Relaxed structures from a DFT study of an O vacancy holding one H in amorphous In-Ga-Zn oxide (In:Ga:Zn = 10:1:1)

They can include metastable forms and reference structures, such as a clean host or a free molecule. Learned potentials proposed many of the starting structures, and made any amorphous part.

A periodic cell (Ga6HIn60O104Zn6, charge +1), relaxed in HSE06:
177
Lattice="13.3122 0 0 0 13.3122 0 0 0 13.3122" pbc="T T T"
In 12.042 8.84 0.247
In 2.219 2.814 0.417
Zn 7.126 5.982 0.491
O 2.883 0.755 0.577
O 9.975 8.198 0.748
In 10.001 3.679 0.783
O 9.089 5.593 0.839
Zn 4.755 10.899 0.845
In 7.467 12.537 0.774
O 6.421 4.086 0.871
In 8.005 8.91 1.03
O 5.791 9.248 0.978
O 1.184 11.704 0.952
O 6.151 0.94 1.085
O 10.982 1.73 1.087
O 3.641 4.197 1.054
Zn 12.926 1.966 1.193
In 2.652 6.138 1.177
O 3.34 8.103 1.195
Ga 7.312 2.475 1.335
In 12.345 12.195 1.259
In 1.942 9.735 1.452
O 11.803 4.676 1.574
O 8.163 10.797 1.695
O 12.429 7.448 1.793
O 11.98 10.295 1.838
In 10.636 6.538 1.963
O 0.14 0.374 2.183
O 3.474 11.097 2.221
O 1.212 2.864 2.293
O 7.126 7.301 2.251
O 8.853 2.985 2.442
O 8.235 0.119 2.533
In 5.054 7.977 2.513
In 2.193 12.926 2.49
In 5.257 4.338 2.684
O 1.469 5.901 2.898
In 9.989 1.218 2.969
O 4.213 6.154 3.003
O 6.382 2.584 3.093
O 11.064 12.671 3.131
In 13.114 4.157 3.218
In 5.749 0.638 3.341
O 6.022 11.883 3.327
O 1.442 9.079 3.402
O 3.697 0.682 3.492
In 0.119 7.519 3.534
In 8.155 11.563 3.638
Ga 7.848 6.491 3.712
O 9.673 6.429 3.784
In 11.403 10.512 3.812
O 11.768 2.39 3.953
In 2.437 2.375 4.134
In 12.681 0.362 4.249
O 3.88 3.839 4.158
O 6.887 4.999 4.167
Ga 2.792 5.358 4.168
In 4.4 10.935 4.197
O 4.843 8.918 4.332
O 9.442 9.931 4.256
O 12.482 5.837 4.44
O 1.358 0.672 4.541
In 7.858 3.102 4.56
O 2.457 11.537 4.636
O 1.263 4.026 4.793
O 12.31 8.87 4.847
O 12.88 11.594 4.928
O 9.201 1.486 4.966
In 1.053 10.055 5.226
O 7.439 7.341 5.313
O 6.261 1.101 5.408
In 10.681 5.621 5.482
O 2.636 6.298 5.728
O 9.395 4.047 5.812
In 8.872 8.7 5.776
In 7.96 13.275 5.846
In 2.774 13.154 5.867
In 11.011 2.411 6.004
In 4.142 7.942 6.028
O 3.194 1.808 6.228
In 0.547 5.392 6.212
O 12.178 0.65 6.293
O 4.742 11.598 6.253
H 10.087 11.788 6.258
In 6.761 5.62 6.38
O 2.577 9.24 6.539
O 6.911 3.499 6.576
O 11.945 4.335 6.695
O 10.206 7.327 6.674
In 5.173 2.325 6.788
O 0.288 7.321 6.915
O 10.618 11.293 6.891
O 5.017 6.367 6.974
In 11.985 8.567 6.964
In 12.627 12.054 7.077
O 0.172 10.117 7.241
O 8.175 9.718 7.397
In 6.38 10.734 7.455
Zn 3.368 5.425 7.598
O 9.905 1.756 7.703
Zn 2.211 2.826 7.654
O 5.029 9.151 7.705
O 2.088 12.389 7.718
In 3.482 10.783 7.805
O 7.465 12.562 7.77
In 8.673 3.418 7.91
O 1.214 4.445 7.908
O 4.051 3.68 8.001
O 8.008 5.524 8.095
In 1.479 8.398 8.237
O 5.362 1.437 8.681
In 9.79 6.428 8.716
O 11.192 9.328 8.73
In 9.621 10.629 8.661
In 12.473 4.495 8.849
O 2.824 6.802 8.88
O 11.822 6.549 8.962
Ga 6.273 13.255 9.027
O 5.221 11.679 9.105
O 12.663 12.798 9.078
In 11.16 1.081 9.219
O 10.264 4.34 9.176
O 2.286 1.846 9.337
O 12.664 2.487 9.424
In 4.483 8.027 9.515
O 2.887 9.664 9.451
In 1.476 13.195 9.564
O 6.377 7.188 9.738
O 7.831 3.207 9.854
In 4.2 2.722 9.981
In 6.909 5.205 10.001
O 10.206 12.317 9.952
O 0.638 8.08 10.198
O 8.161 10.539 10.201
O 9.471 7.702 10.343
In 11.812 8.121 10.391
O 7.219 0.102 10.589
O 5.033 4.627 10.568
O 0.331 4.79 10.671
In 7.536 8.604 10.692
O 10.04 1.828 10.845
Ga 9.628 3.731 10.838
In 1.774 6.293 10.814
In 0.906 2.685 10.876
O 0.996 11.379 10.933
In 12.172 11.66 10.945
Ga 8.571 12.206 10.891
O 5.54 9.309 11.083
In 4.726 11.212 11.121
Zn 7.388 1.964 11.316
O 3.602 12.969 11.284
O 0.829 0.662 11.394
O 8.474 5.181 11.388
O 3.232 7.694 11.367
In 1.797 9.447 11.403
O 2.908 3.217 11.745
O 11.668 9.792 11.662
O 5.474 2.25 11.786
O 10.84 4.153 12.234
O 11.705 6.935 12.246
In 9.589 6.707 12.316
In 1.889 12.588 12.516
In 4.856 4.277 12.6
O 7.697 7.78 12.617
O 3.378 10.389 12.6
O 8.916 12.566 12.637
In 10.227 0.88 12.651
In 12.737 5.044 12.725
In 4.692 8.227 12.741
O 11.798 12.785 12.679
In 4.74 0.642 12.832
O 1.403 5.823 12.897
O 5.74 12.021 12.918
O 0.25 3.013 12.982
O 8.438 2.234 13.09
O 0.8 9.04 13.198
O 5.243 6.291 13.261

A periodic cell (Ga6HIn60O104Zn6, charge +1), relaxed in r2SCAN:
177
Lattice="13.3122 0 0 0 13.3122 0 0 0 13.3122" pbc="T T T"
In 12.047 8.829 0.231
In 2.229 2.801 0.401
Zn 7.108 5.991 0.479
O 2.909 0.741 0.584
In 9.993 3.687 0.79
O 9.982 8.198 0.759
Zn 4.741 10.91 0.812
In 7.45 12.499 0.84
O 6.445 4.091 0.854
O 9.073 5.599 0.91
O 1.193 11.703 0.928
In 8.008 8.918 1.046
O 5.804 9.272 0.975
O 6.187 0.918 1.067
O 10.994 1.751 1.056
O 3.663 4.173 1.062
Zn 12.939 1.962 1.172
In 2.694 6.138 1.175
O 3.334 8.133 1.198
In 12.372 12.197 1.234
Ga 7.306 2.465 1.337
In 1.903 9.735 1.47
O 11.801 4.696 1.565
O 12.448 7.439 1.796
O 12.053 10.277 1.824
O 8.209 10.792 1.759
In 10.637 6.558 2.013
O 0.163 0.394 2.157
O 7.101 7.273 2.234
O 3.477 11.096 2.191
O 1.269 2.86 2.287
O 8.844 2.962 2.455
In 5.048 7.997 2.513
In 2.219 12.938 2.492
O 8.186 0.115 2.646
In 5.263 4.317 2.672
In 10.009 1.207 2.913
O 1.477 5.895 2.899
O 4.22 6.154 3.002
O 6.354 2.549 3.071
O 11.088 12.677 3.064
In 13.152 4.151 3.191
O 1.444 9.082 3.44
O 6.039 11.824 3.372
In 5.863 0.588 3.479
O 3.779 0.614 3.58
In 0.122 7.516 3.557
Ga 7.77 6.397 3.678
In 8.13 11.578 3.736
In 11.395 10.543 3.769
O 11.838 2.44 3.896
O 9.615 6.598 3.871
In 2.499 2.371 4.127
In 12.702 0.393 4.221
O 3.928 3.849 4.202
O 6.886 4.9 4.179
Ga 2.812 5.356 4.172
In 4.341 10.93 4.163
O 4.832 8.927 4.34
O 9.455 9.983 4.266
O 12.461 5.816 4.424
O 1.386 0.68 4.498
In 7.805 2.934 4.63
O 2.383 11.531 4.577
O 1.298 4.022 4.799
O 12.23 8.856 4.836
O 9.398 1.442 4.932
O 12.811 11.622 4.944
O 7.31 7.308 5.264
In 1.004 10.079 5.26
O 6.579 1.15 5.46
In 10.683 5.555 5.476
In 8.991 8.424 5.464
O 2.669 6.297 5.738
O 9.403 3.973 5.814
In 2.792 13.136 5.838
In 11.091 2.456 5.966
In 4.136 7.952 6.034
O 3.225 1.802 6.219
In 0.577 5.386 6.208
O 4.662 11.702 6.197
O 12.237 0.736 6.282
In 8.75 0.047 6.35
In 6.698 5.61 6.393
H 8.78 10.626 6.464
O 6.898 3.527 6.629
O 2.566 9.272 6.561
O 11.969 4.322 6.708
O 10.194 7.238 6.683
In 5.224 2.26 6.767
O 0.315 7.336 6.85
O 8.307 9.906 6.945
In 11.959 8.512 6.967
O 10.244 11.853 6.966
In 12.379 12.057 7.037
O 5.009 6.426 7.098
O 0.073 10.135 7.24
In 6.345 10.845 7.268
O 9.769 1.607 7.649
Zn 2.239 2.826 7.616
Zn 3.373 5.406 7.622
O 5.096 9.216 7.641
O 2.104 12.395 7.702
In 3.486 10.813 7.826
O 7.515 12.512 7.845
In 8.654 3.415 7.908
O 1.239 4.444 7.924
O 4.083 3.666 7.978
O 8.001 5.53 8.089
In 1.469 8.407 8.235
O 5.381 1.423 8.687
In 9.776 6.419 8.73
O 11.087 9.337 8.673
In 9.666 10.801 8.672
In 12.481 4.503 8.856
O 11.827 6.58 8.915
O 2.815 6.803 8.87
O 5.219 11.684 9.061
O 12.622 12.782 9.054
Ga 6.282 13.242 9.057
In 11.121 1.058 9.23
O 10.259 4.311 9.158
O 2.267 1.86 9.309
O 12.631 2.472 9.396
In 4.513 8.023 9.477
O 2.933 9.649 9.456
In 1.441 13.201 9.508
O 6.422 7.213 9.699
O 7.808 3.2 9.849
In 4.193 2.717 9.964
In 6.873 5.204 9.978
O 8.176 10.541 10.148
O 10.196 12.399 10.072
O 0.624 8.082 10.184
O 9.499 7.687 10.38
In 11.788 8.15 10.376
O 4.977 4.674 10.545
O 7.195 0.095 10.642
O 0.311 4.792 10.674
In 7.564 8.605 10.723
O 10.019 1.867 10.843
Ga 9.598 3.747 10.845
In 1.797 6.274 10.805
In 0.892 2.679 10.862
O 1.021 11.372 10.896
In 12.203 11.688 10.955
Ga 8.535 12.183 10.957
O 5.566 9.312 11.076
In 4.734 11.216 11.086
Zn 7.393 1.974 11.333
O 3.64 13.006 11.254
O 0.816 0.646 11.371
O 8.426 5.179 11.4
O 3.248 7.693 11.354
In 1.808 9.437 11.393
O 11.649 9.818 11.649
O 2.897 3.219 11.727
O 5.483 2.28 11.771
O 10.8 4.255 12.227
O 11.731 6.963 12.242
In 9.611 6.661 12.346
In 1.929 12.58 12.489
In 10.209 0.869 12.635
In 4.857 4.28 12.588
O 7.69 7.746 12.641
O 3.378 10.416 12.575
In 12.745 5.068 12.749
In 4.696 8.245 12.737
O 8.913 12.529 12.698
O 11.814 12.821 12.671
In 4.782 0.638 12.825
O 1.433 5.808 12.895
O 5.765 11.992 12.895
O 0.234 3.018 12.973
O 8.448 2.241 13.084
O 0.807 9.015 13.184
O 5.2 6.296 13.291

A periodic cell (Ga6HIn60O104Zn6, charge +1), relaxed in HSE06:
177
Lattice="13.3122 0 0 0 13.3122 0 0 0 13.3122" pbc="T T T"
In 12.047 8.839 0.236
In 2.231 2.826 0.395
Zn 7.117 6.003 0.493
O 2.901 0.773 0.561
In 10.002 3.686 0.781
O 9.98 8.215 0.774
Zn 4.76 10.884 0.829
O 6.433 4.094 0.853
O 9.091 5.605 0.864
O 1.213 11.716 0.901
In 7.467 12.499 0.861
O 3.647 4.213 1.032
O 5.796 9.235 0.986
O 6.193 0.916 1.07
O 11.002 1.745 1.056
In 8.01 8.928 1.075
Zn 12.944 1.974 1.189
In 2.649 6.143 1.171
O 3.326 8.109 1.206
In 12.388 12.215 1.246
Ga 7.316 2.468 1.328
In 1.92 9.74 1.457
O 11.8 4.702 1.568
O 12.424 7.458 1.802
O 12.032 10.305 1.811
O 8.138 10.788 1.822
In 10.629 6.556 1.991
O 0.2 0.387 2.172
O 3.473 11.098 2.193
O 1.241 2.884 2.275
O 7.112 7.264 2.254
O 8.855 2.969 2.424
In 5.047 7.978 2.515
In 2.233 12.945 2.452
O 8.215 0.124 2.614
In 5.257 4.316 2.668
In 10 1.222 2.919
O 1.473 5.925 2.901
O 6.365 2.568 3.044
O 4.229 6.147 2.997
O 11.112 12.706 3.058
In 13.132 4.162 3.2
O 1.41 9.111 3.418
O 6.012 11.884 3.396
In 5.804 0.632 3.463
O 3.725 0.664 3.516
In 0.111 7.531 3.543
Ga 7.788 6.38 3.692
O 9.63 6.543 3.845
In 11.385 10.543 3.756
In 8.118 11.638 3.801
O 11.833 2.439 3.904
In 2.461 2.375 4.132
In 12.7 0.391 4.222
O 3.887 3.844 4.15
O 6.884 4.896 4.203
Ga 2.804 5.364 4.161
O 9.467 9.953 4.249
In 4.346 10.942 4.17
O 4.803 8.93 4.326
O 12.467 5.831 4.434
O 1.356 0.71 4.569
O 2.398 11.555 4.589
In 7.763 2.924 4.661
O 1.285 4.042 4.782
O 12.249 8.865 4.829
O 9.357 1.464 4.935
O 12.798 11.616 4.93
In 1.01 10.102 5.241
O 7.367 7.29 5.279
O 6.462 1.237 5.412
In 10.681 5.551 5.474
In 9.002 8.446 5.485
O 2.659 6.303 5.726
O 9.394 3.982 5.826
In 2.764 13.147 5.861
In 11.06 2.45 5.958
In 4.13 7.963 6.029
O 3.228 1.798 6.223
In 0.57 5.388 6.202
O 4.653 11.674 6.214
O 12.172 0.707 6.263
In 8.799 13.259 6.295
In 6.731 5.61 6.409
H 8.755 10.628 6.509
O 2.557 9.266 6.559
O 6.901 3.535 6.675
O 11.962 4.311 6.689
O 10.218 7.246 6.672
In 5.212 2.274 6.793
O 0.298 7.316 6.904
In 11.98 8.528 6.938
O 5.018 6.42 7.028
O 8.289 9.898 6.971
O 10.261 11.792 7.022
In 12.364 12.046 7.025
O 0.075 10.152 7.207
In 6.335 10.85 7.292
O 9.775 1.587 7.645
Zn 2.238 2.822 7.632
Zn 3.394 5.417 7.606
O 5.09 9.216 7.65
O 2.127 12.396 7.724
In 3.484 10.801 7.831
O 7.472 12.538 7.797
In 8.664 3.394 7.917
O 1.218 4.435 7.9
O 4.068 3.667 7.993
O 8.021 5.532 8.105
In 1.486 8.385 8.234
O 5.377 1.428 8.704
In 9.793 6.399 8.741
O 11.126 9.299 8.665
In 9.707 10.743 8.717
In 12.489 4.481 8.841
O 2.832 6.8 8.872
O 11.82 6.533 8.967
O 12.615 12.775 9.046
Ga 6.281 13.243 9.05
O 10.272 4.28 9.141
O 5.218 11.681 9.087
In 11.128 1.058 9.219
O 2.272 1.847 9.321
O 12.643 2.461 9.392
O 2.914 9.633 9.442
In 4.508 8.029 9.492
In 1.406 13.209 9.49
O 6.406 7.205 9.709
O 7.844 3.203 9.868
In 4.196 2.719 9.977
In 6.911 5.209 9.991
O 10.218 12.359 10.087
O 0.633 8.083 10.182
O 8.191 10.531 10.152
O 9.49 7.708 10.351
In 11.804 8.129 10.375
O 7.216 0.086 10.62
O 5.04 4.633 10.553
O 0.328 4.784 10.661
In 7.553 8.6 10.714
O 10.05 1.838 10.842
Ga 9.629 3.729 10.836
In 1.78 6.285 10.808
In 0.9 2.681 10.858
O 1.021 11.378 10.909
In 12.208 11.686 10.975
Ga 8.549 12.18 10.956
O 5.564 9.304 11.071
In 4.758 11.21 11.117
O 0.806 0.649 11.348
Zn 7.38 1.965 11.329
O 3.651 12.969 11.311
O 8.498 5.207 11.354
O 3.237 7.682 11.351
In 1.809 9.442 11.395
O 11.675 9.802 11.637
O 2.897 3.235 11.716
O 5.468 2.26 11.787
O 10.833 4.185 12.228
O 11.711 6.955 12.244
In 9.601 6.712 12.335
In 1.911 12.619 12.475
In 10.212 0.868 12.643
In 4.87 4.29 12.587
O 7.724 7.799 12.64
O 3.421 10.337 12.576
In 12.735 5.049 12.726
In 4.673 8.246 12.736
O 8.905 12.539 12.698
O 11.81 12.808 12.686
In 4.787 0.629 12.848
O 1.396 5.828 12.891
O 5.775 11.988 12.923
O 0.255 3.013 12.965
O 8.451 2.246 13.07
O 5.245 6.308 13.235
O 0.805 9.039 13.187

A periodic cell (Ga6HIn60O104Zn6, charge +1), relaxed in r2SCAN:
177
Lattice="13.3122 0 0 0 13.3122 0 0 0 13.3122" pbc="T T T"
In 12.055 8.852 0.191
In 2.251 2.755 0.427
O 2.978 0.698 0.537
Zn 7.144 5.935 0.467
O 9.962 8.205 0.681
Zn 4.736 10.864 0.702
In 10.006 3.678 0.825
O 9.083 5.591 0.827
O 1.214 11.684 0.832
O 6.438 4.078 0.855
In 7.962 8.86 0.898
O 5.799 9.237 0.864
In 7.481 12.485 0.882
O 3.647 4.174 1.049
O 6.233 0.891 1.089
O 11.052 1.75 1.147
In 2.675 6.14 1.134
O 3.362 8.115 1.068
In 12.453 12.23 1.227
Zn 12.984 1.958 1.276
Ga 7.305 2.474 1.333
In 1.911 9.686 1.401
O 11.804 4.709 1.553
O 8.16 10.686 1.731
O 12.426 7.473 1.754
O 12.074 10.307 1.797
In 10.626 6.564 1.941
O 3.499 11.008 2.122
O 7.104 7.276 2.227
O 0.307 0.35 2.278
O 1.222 2.861 2.306
In 2.3 12.834 2.35
In 5.035 7.985 2.425
O 8.839 2.887 2.485
In 5.242 4.333 2.68
O 1.438 5.92 2.849
O 8.221 13.246 2.778
In 9.976 1.15 2.985
O 6.324 2.561 3.026
O 4.185 6.165 2.963
O 11.169 12.717 3.023
In 13.111 4.206 3.189
O 5.909 11.889 3.267
O 1.455 9.08 3.379
In 5.705 0.639 3.462
In 0.093 7.545 3.523
O 3.588 0.663 3.56
Ga 7.792 6.442 3.707
O 9.619 6.437 3.745
In 11.371 10.587 3.728
In 7.913 11.36 3.67
O 11.817 2.433 3.921
O 3.839 3.84 4.139
Ga 2.766 5.368 4.13
H 9.644 10.272 4.08
In 2.37 2.374 4.196
O 6.868 4.919 4.183
O 4.793 8.915 4.247
In 4.29 10.913 4.155
In 12.711 0.372 4.268
O 12.42 5.875 4.421
O 2.315 11.654 4.436
In 7.733 2.881 4.657
O 1.241 4.095 4.775
O 12.243 8.918 4.783
O 9.296 1.365 5.017
O 12.802 11.619 4.952
O 1.142 0.962 5.094
In 1.014 10.11 5.181
O 7.347 7.265 5.318
O 6.378 1.235 5.357
In 10.597 5.664 5.447
O 7.622 10.431 5.467
O 2.652 6.317 5.695
O 9.399 3.978 5.791
In 2.778 13.168 5.835
In 11.079 2.544 5.938
In 4.121 7.953 5.961
O 4.626 11.754 6.123
O 11.706 0.53 6.217
O 3.276 1.826 6.232
In 0.54 5.443 6.194
In 8.474 8.68 6.213
In 6.664 5.567 6.386
O 2.576 9.321 6.449
In 9.31 0.016 6.602
O 6.924 3.509 6.661
O 11.924 4.399 6.691
O 10.105 7.39 6.652
In 5.227 2.265 6.791
O 0.293 7.394 6.795
In 11.929 8.567 6.906
O 10.299 11.535 6.999
O 4.989 6.436 7.059
In 12.396 11.969 7.073
O 0.127 10.122 7.196
In 6.477 10.84 7.217
O 5.075 9.228 7.537
Zn 2.257 2.837 7.596
Zn 3.358 5.41 7.593
O 2.148 12.373 7.691
O 7.668 12.588 7.729
O 9.876 1.716 7.77
In 3.567 10.822 7.754
In 8.676 3.454 7.916
O 1.234 4.45 7.871
O 4.103 3.69 7.994
O 8.016 5.555 8.075
O 8.012 9.449 8.066
In 1.465 8.47 8.163
O 5.47 1.427 8.695
In 9.809 6.422 8.702
O 11.233 9.396 8.697
In 12.51 4.513 8.842
O 2.787 6.828 8.807
In 9.617 10.665 8.797
O 11.857 6.585 8.863
O 5.377 11.705 8.974
O 12.678 12.814 9.009
Ga 6.449 13.268 8.982
O 10.298 4.329 9.17
In 11.207 1.085 9.317
O 2.308 1.872 9.29
O 12.702 2.489 9.398
In 4.507 8.039 9.357
O 2.94 9.663 9.367
In 1.491 13.208 9.465
O 6.351 7.157 9.713
O 7.845 3.212 9.851
In 4.24 2.681 9.959
In 6.888 5.189 9.991
O 0.656 8.099 10.14
O 10.271 12.426 10.062
O 9.533 7.715 10.312
In 11.836 8.15 10.347
In 7.574 8.648 10.47
O 8.351 10.573 10.507
O 7.302 0.119 10.61
O 4.994 4.633 10.552
O 0.354 4.784 10.65
In 1.803 6.309 10.759
O 1.04 11.362 10.819
O 10.032 1.866 10.873
In 0.955 2.671 10.874
Ga 9.645 3.759 10.853
In 12.245 11.692 10.941
O 5.569 9.335 10.954
In 4.845 11.267 11.004
Ga 8.657 12.267 11.058
O 3.748 13.054 11.162
O 0.883 0.623 11.341
Zn 7.465 1.978 11.332
O 3.284 7.712 11.298
In 1.864 9.447 11.332
O 8.483 5.192 11.366
O 11.671 9.827 11.631
O 5.559 2.275 11.782
O 2.948 3.147 11.753
O 10.859 4.155 12.247
O 11.728 6.944 12.198
In 9.589 6.734 12.276
In 2.035 12.524 12.393
O 7.637 7.754 12.481
O 3.366 10.567 12.464
In 4.859 4.24 12.587
In 4.843 8.144 12.595
In 10.31 0.942 12.69
In 12.759 5.043 12.716
O 11.879 12.851 12.665
In 4.854 0.626 12.791
O 1.431 5.819 12.845
O 8.985 12.644 12.802
O 5.83 11.989 12.874
O 0.269 2.977 12.991
O 8.487 2.278 13.114
O 0.821 9.006 13.109
O 5.254 6.247 13.272

A periodic cell (Ga6HIn60O104Zn6, charge +1), relaxed in HSE06:
177
Lattice="13.3122 0 0 0 13.3122 0 0 0 13.3122" pbc="T T T"
In 12.052 8.857 0.194
In 2.255 2.761 0.422
O 2.985 0.715 0.531
Zn 7.149 5.917 0.479
O 9.954 8.203 0.694
Zn 4.738 10.835 0.703
In 10.011 3.671 0.82
O 9.091 5.583 0.806
O 1.233 11.7 0.827
O 6.421 4.065 0.865
In 7.953 8.839 0.915
O 5.78 9.195 0.872
In 7.497 12.483 0.879
O 3.631 4.197 1.024
O 6.251 0.879 1.093
O 11.049 1.747 1.137
In 2.638 6.135 1.133
O 3.349 8.094 1.079
In 12.474 12.246 1.224
Zn 12.982 1.972 1.275
Ga 7.31 2.467 1.329
In 1.919 9.695 1.401
O 11.801 4.709 1.559
O 8.09 10.665 1.738
O 12.399 7.492 1.766
O 12.049 10.336 1.774
In 10.62 6.555 1.928
O 3.501 11.015 2.129
O 7.1 7.259 2.241
O 0.325 0.354 2.276
O 1.211 2.881 2.298
In 2.312 12.845 2.334
In 5.024 7.966 2.435
O 8.845 2.869 2.47
In 5.234 4.319 2.68
O 8.261 13.21 2.761
O 1.431 5.943 2.851
In 9.978 1.147 2.988
O 6.33 2.557 3.023
O 4.189 6.149 2.951
O 11.199 12.742 3.016
In 13.105 4.219 3.192
O 5.899 11.924 3.322
O 1.415 9.112 3.368
O 3.572 0.685 3.536
In 5.674 0.662 3.479
In 0.078 7.561 3.515
Ga 7.801 6.413 3.71
O 9.626 6.392 3.729
In 11.386 10.608 3.711
In 7.896 11.361 3.668
O 11.817 2.436 3.924
O 3.811 3.838 4.105
Ga 2.759 5.374 4.121
H 9.668 10.316 4.095
In 2.354 2.378 4.195
O 6.867 4.903 4.192
O 4.753 8.909 4.242
In 4.29 10.915 4.164
In 12.72 0.385 4.265
O 12.427 5.889 4.429
O 2.332 11.662 4.458
In 7.723 2.878 4.67
O 1.233 4.106 4.763
O 12.243 8.932 4.777
O 12.8 11.63 4.947
O 9.281 1.358 5.02
O 1.148 0.964 5.093
In 1.015 10.132 5.181
O 7.389 7.234 5.326
O 6.35 1.275 5.355
In 10.602 5.659 5.448
O 7.62 10.4 5.443
O 2.635 6.328 5.679
O 9.405 3.974 5.797
In 11.074 2.544 5.929
In 2.768 13.173 5.852
In 4.102 7.958 5.968
O 4.626 11.73 6.136
O 11.718 0.547 6.206
O 3.288 1.82 6.228
In 0.539 5.45 6.187
In 8.479 8.668 6.212
In 6.679 5.561 6.395
O 2.561 9.319 6.46
In 9.291 0.035 6.621
O 10.12 7.386 6.646
O 6.932 3.511 6.682
O 11.926 4.395 6.681
In 5.227 2.271 6.816
O 0.276 7.383 6.84
In 11.937 8.578 6.883
O 4.987 6.42 7.002
O 10.287 11.576 7.037
In 12.373 11.982 7.061
O 0.113 10.143 7.177
In 6.476 10.831 7.199
O 5.066 9.222 7.543
Zn 2.264 2.834 7.607
Zn 3.366 5.417 7.6
O 2.181 12.384 7.713
O 7.616 12.609 7.676
O 9.882 1.715 7.776
O 1.23 4.451 7.85
In 3.57 10.816 7.763
In 8.686 3.457 7.926
O 4.098 3.686 8.004
O 8.021 9.473 8.031
O 8.026 5.557 8.085
In 1.466 8.468 8.167
O 5.463 1.421 8.707
In 9.819 6.412 8.716
O 11.232 9.366 8.677
In 12.522 4.505 8.834
O 2.798 6.838 8.818
In 9.633 10.636 8.801
O 11.851 6.554 8.911
O 5.38 11.685 8.991
O 12.674 12.82 8.999
Ga 6.434 13.253 8.976
O 10.308 4.316 9.16
In 11.22 1.091 9.316
O 2.312 1.867 9.298
O 12.711 2.492 9.408
In 4.5 8.057 9.377
O 2.928 9.66 9.364
In 1.467 13.216 9.457
O 6.342 7.166 9.716
O 7.873 3.222 9.864
In 4.244 2.678 9.967
In 6.913 5.205 10.002
O 0.655 8.111 10.14
O 10.287 12.4 10.066
O 9.523 7.724 10.297
In 11.836 8.144 10.344
In 7.565 8.643 10.492
O 8.35 10.563 10.486
O 7.324 0.11 10.58
O 5.047 4.597 10.556
O 0.373 4.783 10.64
Ga 9.664 3.752 10.847
In 1.782 6.33 10.763
O 1.029 11.369 10.829
O 10.065 1.855 10.876
In 0.968 2.671 10.874
O 5.559 9.326 10.978
In 4.854 11.259 11.024
In 12.24 11.69 10.956
Ga 8.666 12.255 11.043
O 3.769 13.035 11.198
O 0.904 0.625 11.335
Zn 7.452 1.97 11.32
O 8.526 5.214 11.336
O 3.265 7.719 11.305
In 1.852 9.457 11.338
O 11.686 9.815 11.624
O 2.954 3.157 11.748
O 5.55 2.254 11.797
O 11.715 6.945 12.2
O 10.872 4.132 12.251
In 9.589 6.755 12.272
In 2.043 12.529 12.384
O 7.665 7.776 12.481
O 3.364 10.557 12.463
In 4.863 4.233 12.583
In 4.817 8.127 12.605
In 10.305 0.936 12.69
In 12.753 5.034 12.693
O 11.873 12.846 12.67
In 4.862 0.615 12.812
O 1.4 5.844 12.843
O 8.977 12.647 12.786
O 5.834 11.981 12.894
O 0.289 2.983 12.982
O 8.489 2.282 13.104
O 0.817 9.033 13.121
O 5.29 6.236 13.22
